Relaxed structures from a DFT study of Ti on N's site in free-standing monolayer h-BN

They can include metastable forms and reference structures, such as a clean host or a free molecule. Learned potentials proposed many of the starting structures, and made any amorphous part.

A slab (B81N80Ti, charge +2, net moment 3 μB), relaxed in r2SCAN+rVV10:
162
Lattice="22.4948 0 0 -11.2474 19.4811 0 0 0 16" pbc="T T F"
N 2.503 5.778 7.048
B 3.763 6.508 7.042
N 1.25 7.936 7.044
N 3.752 7.939 7.019
N 6.252 7.937 7.038
B 2.503 8.666 7.019
B 5.006 8.664 7.017
B 7.505 8.659 7.045
N 2.499 10.101 7.013
N 5 10.102 7.004
N 7.501 10.1 7.029
B 1.249 10.826 7.034
B 3.751 10.825 7.004
B 6.251 10.821 7.01
B 8.751 10.817 7.046
N 1.248 12.266 7.037
N 3.749 12.266 7.005
N 6.249 12.264 7.006
N 8.749 12.263 7.04
B 2.498 12.988 7.023
B 4.998 12.985 7.005
B 7.497 12.978 7.019
N 2.498 14.432 7.038
N 4.999 14.431 7.015
N 7.498 14.427 7.022
B 6.244 15.145 7.022
B 8.742 15.133 7.045
B 3.746 15.151 7.035
N 6.249 16.595 7.047
B 12.496 0.003 7.145
B 14.991 0.002 7.149
N 1.246 3.627 7.101
B 5.018 4.344 7.133
B 7.51 4.337 7.14
B 10.004 4.333 7.149
B 2.525 4.361 7.088
N -0.001 5.774 7.132
N 5.002 5.774 7.073
N 7.502 5.774 7.101
N 10.001 5.773 7.129
B 1.254 6.509 7.062
B 6.26 6.501 7.068
B 8.756 6.496 7.1
B 11.252 6.494 7.138
N -1.251 7.935 7.13
N 8.751 7.936 7.076
N 11.25 7.935 7.122
B -2.504 8.662 7.147
B -0.002 8.665 7.076
B 10.002 8.656 7.09
B 12.499 8.655 7.139
N -2.501 10.1 7.127
N -0.002 10.1 7.063
N 10 10.099 7.077
N 12.498 10.098 7.131
B -3.752 10.823 7.145
B -1.253 10.825 7.093
B 11.249 10.815 7.102
N -3.753 12.266 7.144
N -1.253 12.266 7.092
N 11.248 12.262 7.104
B -2.502 12.988 7.122
B -0.003 12.989 7.067
B 9.997 12.974 7.071
B 12.497 12.973 7.142
N -2.505 14.433 7.134
N -0.003 14.432 7.081
N 9.998 14.426 7.076
B 11.244 15.128 7.136
B -1.252 15.154 7.115
B 1.247 15.153 7.068
N -1.254 16.598 7.134
N 1.248 16.598 7.092
N 3.749 16.597 7.065
N 8.745 16.589 7.051
B -0.002 17.319 7.123
B 2.496 17.318 7.094
B 4.992 17.315 7.078
B 7.487 17.305 7.065
B 9.983 17.278 7.091
N -0.002 18.763 7.144
N 2.5 18.762 7.128
N 5 18.762 7.132
N 7.497 18.759 7.135
N 9.979 18.753 7.103
B 7.504 0.005 7.209
B 9.999 0.004 7.165
B 17.482 0 7.169
N 7.495 1.448 7.202
N 9.997 1.446 7.17
N 12.5 1.445 7.165
N 15.003 1.444 7.186
N 17.509 1.442 7.234
B 6.262 2.175 7.211
B 8.755 2.17 7.175
B 11.25 2.168 7.166
B 13.747 2.167 7.181
B 16.243 2.167 7.221
N 3.748 3.612 7.171
N 6.25 3.612 7.167
N 8.75 3.61 7.157
N 11.25 3.609 7.164
N 13.751 3.608 7.192
N 16.253 3.606 7.24
B 12.499 4.331 7.173
B 14.995 4.331 7.213
B -0.004 4.363 7.186
N -2.492 5.761 7.233
N 12.5 5.771 7.166
N 15 5.77 7.206
N 17.501 5.767 7.24
B -1.257 6.506 7.167
B 13.747 6.493 7.179
B 16.244 6.494 7.213
B 18.742 6.495 7.22
N -3.747 7.931 7.185
N 13.749 7.934 7.166
N 16.248 7.933 7.192
B 14.996 8.655 7.174
B 17.494 8.657 7.181
N -4.999 10.098 7.165
N 14.997 10.098 7.166
B 13.747 10.816 7.151
B 16.245 10.819 7.167
N -6.251 12.265 7.171
N 13.746 12.263 7.159
B -5.001 12.984 7.166
B 14.995 12.979 7.177
N -7.504 14.431 7.204
N -5.005 14.432 7.183
N 12.494 14.428 7.17
B -6.25 15.145 7.21
B 13.744 15.135 7.214
B -3.751 15.151 7.168
N -6.257 16.598 7.241
N -3.756 16.599 7.187
N 11.243 16.594 7.174
B -4.997 17.316 7.223
B -2.5 17.319 7.168
N -5.006 18.766 7.24
N -2.504 18.764 7.182
B 8.717 19.468 7.187
B 5.012 0.004 7.269
N 4.991 1.45 7.271
N 20.029 1.429 7.337
B 3.779 2.192 7.276
B 18.739 2.169 7.292
B 1.295 2.255 7.267
N -1.221 3.586 7.336
N 18.758 3.601 7.305
B 17.49 4.332 7.262
B 19.988 4.333 7.291
N -8.758 16.599 7.273
B -7.495 17.303 7.27
B 12.489 17.277 7.278
N -7.507 18.765 7.291
B 11.192 19.397 7.268
B -8.727 19.469 7.302
N 2.47 1.449 7.37
B 21.217 2.181 7.429
N -10.017 18.783 7.371
Ti 0.788 0.989 8.996

A slab (B81N80Ti, charge +2, net moment 1 μB), relaxed in r2SCAN+rVV10:
162
Lattice="22.4948 0 0 -11.2474 19.4811 0 0 0 16" pbc="T T F"
N 3.754 7.944 7.045
B 2.504 8.67 7.044
B 5.008 8.666 7.049
N 2.499 10.105 7.037
N 5.001 10.103 7.029
B 3.751 10.827 7.027
B 6.252 10.821 7.042
N 3.748 12.268 7.031
N 6.248 12.263 7.033
B 4.997 12.985 7.03
N 4.997 14.431 7.044
B 2.532 4.373 7.138
N 2.508 5.788 7.081
N 5.004 5.777 7.126
B 1.256 6.515 7.096
B 3.767 6.514 7.078
B 6.262 6.502 7.129
N 1.25 7.941 7.073
N 6.253 7.938 7.086
B -0.003 8.669 7.118
B 7.506 8.658 7.104
N -0.003 10.104 7.111
N 7.501 10.099 7.077
B 1.248 10.829 7.072
B 8.752 10.814 7.107
N 1.246 12.269 7.084
N 8.749 12.259 7.092
B -0.004 12.992 7.138
B 2.497 12.991 7.062
B 7.497 12.975 7.055
B 9.998 12.969 7.138
N 2.496 14.434 7.087
N 7.496 14.422 7.055
N 9.997 14.42 7.139
B 6.243 15.143 7.054
B 8.741 15.125 7.091
B 1.245 15.155 7.14
B 3.745 15.152 7.078
N 3.748 16.598 7.12
N 6.248 16.594 7.085
N 8.741 16.578 7.096
B 4.992 17.315 7.129
B 7.487 17.302 7.11
B 14.992 0.002 7.233
B 17.483 -0.001 7.234
N 1.257 3.649 7.163
N 3.749 3.617 7.24
B 5.019 4.347 7.204
B 7.51 4.337 7.239
B -0.002 4.372 7.247
N 0 5.782 7.178
N 7.503 5.774 7.186
N 10.002 5.772 7.244
B -1.257 6.511 7.224
B 8.757 6.496 7.195
N -1.251 7.939 7.186
N 8.752 7.935 7.158
N 11.251 7.933 7.236
B -2.504 8.665 7.225
B 10.003 8.654 7.184
N -2.502 10.102 7.212
N 10.001 10.096 7.161
N 12.499 10.096 7.247
B -1.254 10.828 7.164
B 11.25 10.811 7.199
N -1.254 12.269 7.174
N 11.248 12.258 7.194
B -2.504 12.99 7.228
B 12.497 12.969 7.249
N -0.005 14.435 7.164
B 11.243 15.121 7.221
B -1.254 15.155 7.221
N 1.246 16.599 7.178
B -0.003 17.32 7.23
B 2.495 17.319 7.171
B 9.979 17.263 7.158
N 9.97 18.729 7.184
N 2.5 18.763 7.219
N 5.001 18.761 7.196
N 7.497 18.757 7.191
B 7.5 0.006 7.342
B 9.998 0.004 7.294
B 12.495 0.003 7.256
N 7.492 1.449 7.327
N 9.996 1.446 7.302
N 12.5 1.445 7.286
N 15.006 1.444 7.283
N 17.515 1.441 7.312
B 6.259 2.178 7.321
B 8.753 2.171 7.301
B 11.251 2.167 7.294
B 13.749 2.166 7.295
B 16.248 2.166 7.313
N 6.249 3.613 7.261
N 8.75 3.61 7.275
N 11.251 3.608 7.294
N 13.753 3.607 7.315
N 16.257 3.604 7.342
B 10.005 4.332 7.271
B 12.501 4.33 7.302
B 14.998 4.329 7.329
N -2.489 5.763 7.305
N 12.502 5.77 7.295
N 15.003 5.768 7.329
N 17.504 5.766 7.34
B -3.751 6.495 7.307
B 11.253 6.492 7.258
B 13.749 6.492 7.306
B 16.247 6.493 7.327
N -3.746 7.932 7.277
N 13.75 7.932 7.295
N 16.25 7.932 7.312
B -5 8.657 7.291
B 12.5 8.652 7.259
B 14.998 8.654 7.301
N -4.999 10.098 7.282
N 14.998 10.097 7.295
B -3.753 10.824 7.252
B 13.748 10.813 7.274
B 16.245 10.818 7.294
N -6.251 12.264 7.304
N -3.753 12.267 7.26
N 13.746 12.26 7.281
B -5.002 12.985 7.295
B 14.995 12.976 7.307
N -7.504 14.429 7.336
N -5.006 14.433 7.319
N -2.506 14.435 7.251
N 12.494 14.422 7.276
B -6.252 15.145 7.348
B 13.743 15.13 7.335
B -3.753 15.153 7.3
N -3.76 16.601 7.324
N -1.256 16.6 7.252
N 11.241 16.584 7.263
B -2.502 17.32 7.299
N -2.507 18.765 7.317
N -0.003 18.763 7.262
B 8.718 19.463 7.261
B 5.006 0.008 7.397
N 20.04 1.427 7.413
N 4.985 1.453 7.382
B 3.773 2.197 7.374
B 18.748 2.166 7.37
B 1.276 2.283 7.358
N -1.215 3.59 7.41
N 18.764 3.599 7.387
B -2.501 4.333 7.367
B 17.495 4.33 7.356
N -8.76 16.593 7.4
N -6.262 16.6 7.381
B -7.501 17.303 7.407
B -5.001 17.317 7.362
B 12.485 17.268 7.4
N -7.516 18.768 7.425
N -5.012 18.768 7.375
B 11.167 19.38 7.408
B -8.737 19.47 7.445
N 2.458 1.46 7.492
B -1.257 2.179 7.515
N -10.027 18.768 7.528
Ti 0.717 1.043 8.973

A slab (B81N80Ti, charge +2, net moment 5 μB), relaxed in r2SCAN+rVV10:
162
Lattice="22.4948 0 0 -11.2474 19.4811 0 0 0 16" pbc="T T F"
N 6.253 7.934 6.845
N 8.753 7.934 6.85
B 5.003 8.655 6.84
B 7.504 8.657 6.838
N 2.504 10.097 6.836
N 5.004 10.098 6.822
N 7.503 10.099 6.829
B 1.253 10.818 6.841
B 3.754 10.821 6.821
B 6.255 10.819 6.821
B 8.752 10.819 6.842
N 1.254 12.262 6.828
N 3.754 12.263 6.814
N 6.254 12.264 6.821
N 8.753 12.264 6.85
B 0.004 12.986 6.838
B 2.505 12.984 6.818
B 5.003 12.984 6.818
B 7.504 12.986 6.841
N 0.004 14.428 6.838
N 2.505 14.428 6.822
N 5.005 14.429 6.829
B 1.253 15.149 6.832
B 3.754 15.151 6.831
N 1.255 16.593 6.843
N 3.756 16.594 6.85
B 7.503 -0.001 6.924
B 15.001 -0.001 6.901
N 7.501 1.441 6.921
N 10.002 1.441 6.885
N 12.503 1.441 6.886
N 15.004 1.441 6.923
B 6.256 2.163 6.95
B 8.752 2.162 6.896
B 11.252 2.164 6.883
B 13.753 2.162 6.906
N 6.252 3.605 6.929
N 8.753 3.605 6.888
N 11.253 3.605 6.885
N 13.753 3.605 6.914
B 5.008 4.329 6.947
B 7.505 4.329 6.894
B 10.004 4.326 6.88
B 12.501 4.326 6.896
B 15.001 4.328 6.941
N 5.003 5.768 6.902
N 7.503 5.769 6.873
N 10.003 5.77 6.872
N 12.502 5.77 6.894
N 15.002 5.769 6.935
B 3.756 6.493 6.902
B 6.256 6.491 6.87
B 8.753 6.491 6.862
B 11.253 6.493 6.877
B 13.753 6.491 6.908
B 16.249 6.491 6.949
N -3.743 7.931 6.945
N -1.245 7.931 6.939
N 1.254 7.93 6.901
N 3.753 7.931 6.862
N 11.253 7.934 6.872
N 13.752 7.934 6.901
N 16.251 7.933 6.929
B -4.994 8.654 6.925
B -2.496 8.654 6.925
B 0.004 8.656 6.9
B 2.505 8.654 6.863
B 10.004 8.655 6.856
B 12.501 8.655 6.883
B 15.001 8.657 6.909
N -4.994 10.097 6.906
N -2.495 10.097 6.893
N 0.004 10.096 6.866
N 10.003 10.099 6.855
N 12.502 10.099 6.883
N 15.001 10.098 6.902
B -6.245 10.819 6.903
B -3.745 10.821 6.893
B -1.245 10.818 6.87
B 11.252 10.821 6.873
B 13.753 10.819 6.896
N -6.245 12.264 6.904
N -3.745 12.263 6.884
N -1.246 12.262 6.855
N 11.252 12.264 6.887
N 13.751 12.264 6.907
B -7.494 12.985 6.916
B -4.994 12.984 6.898
B -2.497 12.984 6.868
B 10.004 12.983 6.88
B 12.501 12.983 6.913
N -7.496 14.43 6.942
N -4.996 14.429 6.908
N -2.496 14.428 6.87
N 7.505 14.43 6.86
N 10.004 14.429 6.913
B -6.246 15.149 6.939
B -1.244 15.149 6.855
B 6.255 15.149 6.855
B 8.752 15.147 6.904
B -3.746 15.151 6.894
N -3.747 16.594 6.907
N -1.246 16.593 6.863
N 6.256 16.594 6.885
B -4.994 17.314 6.945
B -2.497 17.314 6.887
B 0.004 17.316 6.856
B 2.506 17.314 6.853
B 5.003 17.314 6.88
B 7.501 17.311 6.941
N -2.496 18.758 6.895
N 0.004 18.758 6.867
N 2.505 18.758 6.872
N 5.006 18.759 6.914
B -1.244 19.478 6.88
B 1.253 19.478 6.873
B 5.006 -0.002 7.014
N 5 1.441 7.01
N 17.506 1.441 7.009
B 16.249 2.163 6.968
N 3.753 3.604 7.024
N 16.253 3.605 6.979
B 2.514 4.332 7.033
B 17.498 4.328 7.019
N -2.492 5.764 7.035
N 0.005 5.766 7.025
N 2.503 5.766 6.955
N 17.502 5.768 6.99
B -3.746 6.492 6.988
B -1.247 6.493 7
B 1.256 6.493 6.957
N 12.501 14.429 6.951
B -8.743 15.147 6.972
B 11.252 15.145 6.965
N -8.747 16.596 7.033
N -6.247 16.594 6.97
N 8.755 16.596 6.951
N 11.252 16.595 7.042
B -7.493 17.311 7.026
B 10.001 17.304 7.036
N -4.997 18.759 6.96
N 7.505 18.758 7
B 6.25 19.479 6.973
B 3.764 2.169 7.071
B 18.743 2.166 7.095
N 18.754 3.603 7.095
B -2.502 4.33 7.114
B 0.006 4.341 7.137
B 12.5 17.304 7.094
N -7.497 18.759 7.072
N 9.999 18.763 7.148
B 8.738 19.47 7.115
N 2.5 1.44 7.206
N 20.007 1.433 7.199
N -1.235 3.599 7.226
N 1.25 3.604 7.155
N -9.996 18.765 7.227
B -8.732 19.473 7.174
B 1.302 2.197 7.373
B 21.204 2.183 7.408
B 11.241 19.423 7.378
Ti 0.028 1.428 9.186

A slab (B81N80Ti, net moment 1 μB), relaxed in r2SCAN+rVV10:
162
Lattice="22.4948 0 0 -11.2474 19.4811 0 0 0 16" pbc="T T F"
B 9.997 0 6.835
B 12.498 0 6.836
N 9.997 1.443 6.836
N 12.498 1.443 6.836
B 11.248 2.164 6.834
N 11.248 3.607 6.834
N 13.748 3.607 6.848
B 9.997 4.329 6.839
B 12.498 4.329 6.837
N 9.998 5.772 6.838
N 12.498 5.772 6.835
B 8.748 6.493 6.846
B 11.248 6.493 6.834
B 13.748 6.493 6.841
N 8.748 7.937 6.841
N 11.248 7.937 6.834
N 13.747 7.937 6.835
N 16.247 7.936 6.848
B 7.498 8.658 6.845
B 9.998 8.658 6.837
B 12.498 8.658 6.834
B 14.997 8.658 6.837
N -4.998 10.101 6.836
N -2.499 10.1 6.846
N 4.999 10.101 6.846
N 7.498 10.101 6.842
N 9.998 10.102 6.841
N 12.497 10.102 6.837
N 14.997 10.101 6.833
B -6.248 10.823 6.833
B -3.748 10.822 6.835
B -1.249 10.822 6.843
B 1.25 10.822 6.847
B 3.749 10.822 6.844
B 6.249 10.823 6.843
B 8.748 10.823 6.844
B 11.248 10.824 6.845
B 13.747 10.823 6.838
N -6.249 12.266 6.836
N -3.749 12.266 6.829
N -1.249 12.265 6.831
N 1.25 12.265 6.834
N 3.75 12.266 6.838
N 6.249 12.266 6.845
N 13.747 12.267 6.85
B -4.999 12.988 6.834
B -2.499 12.987 6.829
B 0 12.987 6.83
B 2.5 12.987 6.835
B 4.999 12.988 6.844
N -5 14.432 6.843
N -2.5 14.431 6.829
N 0 14.43 6.827
N 2.5 14.431 6.834
B -3.75 15.153 6.84
B -1.25 15.152 6.827
B 1.25 15.152 6.83
B 3.75 15.153 6.846
N -3.75 16.596 6.85
N -1.25 16.595 6.829
N 1.25 16.595 6.831
B -2.5 17.317 6.84
B 0 17.317 6.829
B 2.501 17.317 6.843
N -2.501 18.76 6.844
N 0 18.76 6.83
N 2.501 18.76 6.846
B 7.496 0 6.871
B 14.999 0 6.873
N 7.497 1.443 6.875
N 14.998 1.443 6.874
B 6.247 2.164 6.92
B 8.747 2.164 6.852
B 13.748 2.164 6.851
B 16.248 2.164 6.918
N 6.248 3.607 6.915
N 8.747 3.607 6.851
N 16.248 3.607 6.91
B 7.497 4.328 6.874
B 14.998 4.328 6.869
N 4.998 5.771 6.919
N 7.498 5.772 6.864
N 14.998 5.772 6.857
N 17.497 5.771 6.91
B -3.748 6.492 6.918
B 3.748 6.492 6.926
B 6.248 6.493 6.877
B 16.248 6.493 6.869
N -3.748 7.935 6.874
N -1.249 7.934 6.907
N 1.249 7.934 6.91
N 3.749 7.935 6.883
N 6.248 7.936 6.857
B -4.998 8.657 6.85
B -2.498 8.656 6.873
B 0 8.656 6.89
B 2.499 8.656 6.88
B 4.998 8.657 6.86
N 0 10.1 6.856
N 2.499 10.1 6.853
N 8.748 12.267 6.856
N 11.248 12.267 6.863
B -7.498 12.989 6.851
B 7.499 12.989 6.859
B 9.998 12.989 6.876
B 12.497 12.989 6.872
N -7.499 14.432 6.874
N 5 14.431 6.852
N 7.499 14.432 6.881
N 9.998 14.431 6.917
N 12.497 14.431 6.913
B -8.748 15.154 6.918
B -6.25 15.154 6.871
B 6.25 15.154 6.879
B 8.749 15.154 6.924
N -6.251 16.597 6.902
N 3.751 16.596 6.855
N 6.251 16.597 6.909
B -5.001 17.318 6.884
B 5.001 17.318 6.89
N -5.002 18.76 6.903
N 5.002 18.76 6.906
B 4.996 0.001 6.976
B 17.499 0.001 6.978
N 4.999 1.443 6.984
N 17.497 1.443 6.983
B 4.997 4.328 6.962
B 17.498 4.328 6.956
N -2.499 5.771 6.983
N 2.5 5.771 6.989
B -1.249 6.491 6.979
B 1.249 6.491 6.982
B 11.248 15.154 6.96
N -8.748 16.595 6.982
N 8.749 16.595 6.988
B -7.5 17.319 6.975
B 7.501 17.319 6.981
N -7.501 18.761 7.045
N 7.502 18.761 7.049
B 3.751 2.164 7.099
B 18.744 2.164 7.097
N 3.752 3.609 7.067
N 18.744 3.609 7.062
B -2.5 4.331 7.097
B 2.5 4.331 7.103
N 0 5.768 7.05
N 11.248 16.593 7.065
B -9.996 17.315 7.098
B 9.997 17.315 7.101
B 2.503 -0.002 7.223
B 19.993 -0.001 7.225
B 0 4.332 7.226
N 2.513 1.445 7.291
N 19.982 1.445 7.291
N -1.258 3.618 7.291
N 1.258 3.618 7.294
N -9.992 18.747 7.29
N 9.993 18.748 7.293
B 1.31 2.198 7.633
B 21.185 2.199 7.631
B 11.248 19.412 7.628
Ti -0.002 1.441 9.173

A slab (B81N80Ti, net moment 3 μB), relaxed in r2SCAN+rVV10:
162
Lattice="22.4948 0 0 -11.2474 19.4811 0 0 0 16" pbc="T T F"
Ti -0.065 1.525 6.791
B 11.277 19.329 8.185
B 1.161 2.209 8.631
N 10.009 18.712 8.589
B -1.172 2.236 8.658
N -9.995 18.705 8.666
B 8.795 19.468 8.721
N 2.413 1.441 8.775
N 20.077 1.45 8.762
B 10.003 17.29 8.815
B -8.784 19.462 8.781
B 17.527 0.001 8.925
N 4.955 1.443 8.937
N 17.538 1.445 8.933
B 3.689 2.158 8.883
B 18.801 2.162 8.906
N 1.228 3.635 8.872
N 3.722 3.605 8.924
N 8.753 16.581 8.94
N 11.249 16.563 8.88
B 7.515 17.316 8.928
B 12.498 17.286 8.874
N -7.524 18.76 8.936
N 7.53 18.764 8.864
B 4.972 -0.001 8.967
B 7.482 0.001 9.025
B 9.993 0.001 9.041
B 12.503 0.002 9.033
B 15.014 0.002 9.001
N 7.476 1.444 9.003
N 9.991 1.444 9.028
N 12.504 1.444 9.028
N 15.018 1.444 9.001
B 6.216 2.16 8.975
B 8.734 2.161 9.018
B 11.247 2.162 9.033
B 13.76 2.162 9.024
B 16.276 2.162 8.989
N -1.238 3.642 8.967
N 6.229 3.603 8.986
N 8.738 3.604 9.024
N 11.247 3.604 9.043
N 13.755 3.604 9.045
N 16.263 3.604 9.03
N 18.769 3.606 9.001
B 2.486 4.34 8.954
B 4.979 4.323 8.982
B 7.485 4.323 9.02
B 9.993 4.323 9.045
B -0.001 4.374 8.989
N 4.988 5.768 9.035
N 7.49 5.766 9.047
N 9.997 14.415 9.046
B 8.751 15.141 9.02
B 11.248 15.133 9.008
B 6.256 15.154 9.047
N -8.749 16.578 9.021
N 3.759 16.602 9.044
N 6.26 16.598 8.995
B -7.511 17.314 9.01
B 2.507 17.322 9.048
B 5.012 17.321 9.003
N -5.018 18.764 9.023
N -2.509 18.764 9.049
N 0.001 18.764 9.048
N 2.511 18.765 9.026
N 5.021 18.765 8.977
B -2.492 4.344 9.053
B 12.5 4.323 9.058
B 15.008 4.323 9.06
B 17.512 4.325 9.054
N -2.496 5.784 9.144
N 0 5.801 9.108
N 2.493 5.781 9.054
N 9.994 5.765 9.067
N 12.499 5.765 9.085
N 15.003 5.766 9.101
N 17.505 5.769 9.121
B 1.252 6.513 9.109
B 3.744 6.498 9.07
B 6.24 6.488 9.06
B 8.743 6.486 9.071
B 11.246 6.485 9.089
B 13.75 6.486 9.109
B 16.252 6.489 9.132
N 3.747 7.94 9.115
N 6.244 7.932 9.094
N 8.744 7.928 9.097
N 11.247 7.928 9.114
N 13.749 7.929 9.138
B 9.996 8.649 9.114
B 12.497 8.649 9.135
B 2.501 8.669 9.146
B 4.997 8.659 9.114
B 7.495 8.652 9.104
N 4.998 10.102 9.129
N 7.496 10.095 9.118
N 9.996 10.091 9.126
N 12.497 10.091 9.149
B 3.751 10.829 9.141
B 6.249 10.821 9.122
B 8.747 10.815 9.12
B 11.247 10.812 9.135
N 3.751 12.272 9.132
N 6.249 12.264 9.113
N 8.747 12.256 9.11
N 11.247 12.254 9.124
B 2.502 12.996 9.134
B 5.002 12.991 9.11
B 7.499 12.983 9.097
B 9.997 12.976 9.097
B 12.497 12.976 9.126
N -7.499 14.423 9.136
N -2.501 14.438 9.149
N 0.001 14.44 9.132
N 2.503 14.439 9.108
N 5.004 14.435 9.081
N 7.5 14.425 9.062
N 12.498 14.415 9.083
B 13.746 15.14 9.085
B -6.254 15.153 9.124
B -3.753 15.158 9.134
B -1.251 15.16 9.126
B 1.253 15.16 9.106
B 3.755 15.159 9.077
N -6.257 16.597 9.075
N -3.756 16.601 9.097
N -1.252 16.602 9.094
N 1.254 16.603 9.076
B -5.01 17.32 9.066
B -2.505 17.322 9.08
B 0.001 17.322 9.073
B -3.747 6.5 9.158
B -1.252 6.513 9.158
N -3.748 7.942 9.194
N 16.25 7.932 9.167
N -1.25 7.952 9.197
N 1.251 7.952 9.158
B -4.999 8.66 9.189
B -2.501 8.669 9.205
B 0.001 8.672 9.186
B 14.998 8.652 9.163
N -4.998 10.103 9.2
N -2.5 10.111 9.209
N 0.001 10.113 9.193
N 2.501 10.111 9.158
N 14.998 10.095 9.178
B -6.249 10.821 9.189
B -3.751 10.829 9.203
B -1.25 10.834 9.198
B 1.251 10.834 9.172
B 13.747 10.815 9.165
N -6.248 12.264 9.183
N -3.75 12.272 9.191
N -1.25 12.276 9.182
N 1.251 12.276 9.159
N 13.748 12.256 9.159
B -5.001 12.991 9.178
B -2.501 12.996 9.176
B 0.001 12.997 9.159
B 14.996 12.982 9.162
N -5.002 14.434 9.152

A slab (B81N80Ti, net moment 1 μB), relaxed in r2SCAN+rVV10:
162
Lattice="22.4948 0 0 -11.2474 19.4811 0 0 0 16" pbc="T T F"
N -3.752 7.947 6.94
B -5.002 8.663 6.943
N -4.999 10.105 6.926
N -2.496 10.108 6.948
B -6.249 10.822 6.933
B -3.747 10.826 6.933
N -6.246 12.264 6.923
N -3.744 12.269 6.939
B -7.496 12.982 6.938
B -4.995 12.987 6.931
N -7.491 14.422 6.933
N -4.992 14.43 6.943
B -6.242 15.149 6.943
N -2.508 5.795 6.982
N 17.493 5.776 7.025
B -3.756 6.507 6.975
B -1.25 6.505 7.013
B 16.243 6.495 7.022
N -1.248 7.947 6.984
N 13.742 7.935 7.039
N 16.243 7.938 6.973
B -2.499 8.665 6.95
B 0.002 8.663 7.041
B 14.993 8.657 6.988
N 0.004 10.107 7.035
N 12.493 10.098 7.037
N 14.994 10.1 6.96
B -1.245 10.827 6.992
B 13.744 10.82 6.986
N -1.244 12.27 7.005
N 13.746 12.262 6.968
B -2.494 12.99 6.978
B 12.497 12.984 7.016
N -2.492 14.433 7.002
N 12.499 14.426 7.017
B -8.74 15.14 6.967
B -3.743 15.153 6.987
N -8.732 16.576 6.974
N -6.239 16.591 6.976
N -3.742 16.596 7.029
B -7.489 17.31 7.005
B -4.993 17.316 7.034
B 14.996 4.331 7.139
B 17.497 4.335 7.125
B -2.509 4.361 7.085
N -0.001 5.787 7.109
N 12.492 5.771 7.131
N 14.994 5.773 7.077
B 11.24 6.49 7.147
B 13.742 6.492 7.081
N 1.25 7.94 7.115
N 11.242 7.933 7.118
B 9.991 8.654 7.146
B 12.492 8.655 7.063
N 2.501 10.103 7.14
N 9.994 10.098 7.129
B 1.254 10.826 7.09
B 11.244 10.819 7.078
N 1.256 12.27 7.099
N 11.246 12.263 7.072
B 0.006 12.991 7.062
B 9.999 12.986 7.134
N 0.008 14.435 7.086
B 11.253 15.15 7.118
B -1.243 15.155 7.06
B 1.257 15.156 7.143
N -1.243 16.598 7.096
B -9.974 17.292 7.078
B -2.494 17.318 7.086
B 0.007 17.319 7.148
N -7.485 18.751 7.103
N -4.996 18.758 7.109
N -2.497 18.76 7.136
B 7.498 -0.001 7.153
B 9.999 0.001 7.171
B 12.503 0.002 7.207
N 7.484 1.44 7.211
N 9.993 1.443 7.199
N 12.499 1.445 7.209
N 15.006 1.448 7.241
B 8.737 2.161 7.216
B 11.245 2.164 7.202
B 13.751 2.166 7.208
B 16.257 2.171 7.24
N 8.736 3.604 7.234
N 11.242 3.607 7.195
N 13.746 3.609 7.173
N 16.249 3.612 7.172
N 18.748 3.618 7.189
N -1.263 3.675 7.163
B 9.988 4.325 7.207
B 12.493 4.328 7.166
B -0.009 4.352 7.224
N 9.989 5.768 7.193
B 1.246 6.497 7.162
B 8.737 6.487 7.213
N 3.74 7.926 7.215
N 6.24 7.928 7.235
N 8.741 7.931 7.193
B 2.498 8.658 7.158
B 4.991 8.65 7.219
B 7.49 8.652 7.208
N 4.997 10.097 7.202
N 7.495 10.097 7.195
B 3.751 10.824 7.175
B 6.247 10.82 7.202
B 8.745 10.82 7.164
N 3.754 12.269 7.179
N 6.252 12.266 7.209
N 8.749 12.265 7.17
B 2.505 12.991 7.15
B 5.004 12.991 7.208
B 7.502 12.99 7.206
N 2.508 14.435 7.172
N 5.008 14.436 7.233
N 7.507 14.436 7.238
N 10.003 14.43 7.167
B 3.758 15.157 7.219
B 8.759 15.158 7.236
N 1.258 16.599 7.171
N 3.76 16.601 7.246
N 11.258 16.592 7.182
B 2.508 17.321 7.218
N -9.946 18.714 7.157
N 0.005 18.762 7.177
N 2.509 18.764 7.233
B -8.732 19.461 7.219
B -6.247 19.476 7.157
B 15.008 0.005 7.262
B 17.514 0.008 7.343
N 4.97 1.435 7.257
N 17.515 1.453 7.313
B 3.7 2.145 7.345
B 6.225 2.156 7.255
B 18.763 2.181 7.333
N 6.228 3.599 7.292
B 2.458 4.295 7.347
B 4.972 4.313 7.321
B 7.482 4.321 7.261
N 2.478 5.75 7.261
N 4.981 5.759 7.293
N 7.486 5.765 7.254
B 3.73 6.477 7.258
B 6.233 6.483 7.262
B 6.258 15.159 7.26
N 6.263 16.604 7.304
N 8.766 16.606 7.309
B 5.011 17.323 7.289
B 7.514 17.328 7.341
B 10.021 17.323 7.328
N 5.014 18.767 7.305
B 20.026 0.018 7.431
N 2.438 1.417 7.406
N 1.196 3.567 7.408
N 3.717 3.589 7.371
N 7.52 18.772 7.391
N 20.033 1.466 7.488
N 10.037 18.781 7.485
B 1.13 2.095 7.595
B -1.249 2.337 7.645
B -11.098 19.395 7.64
Ti 21.853 1.069 9.077
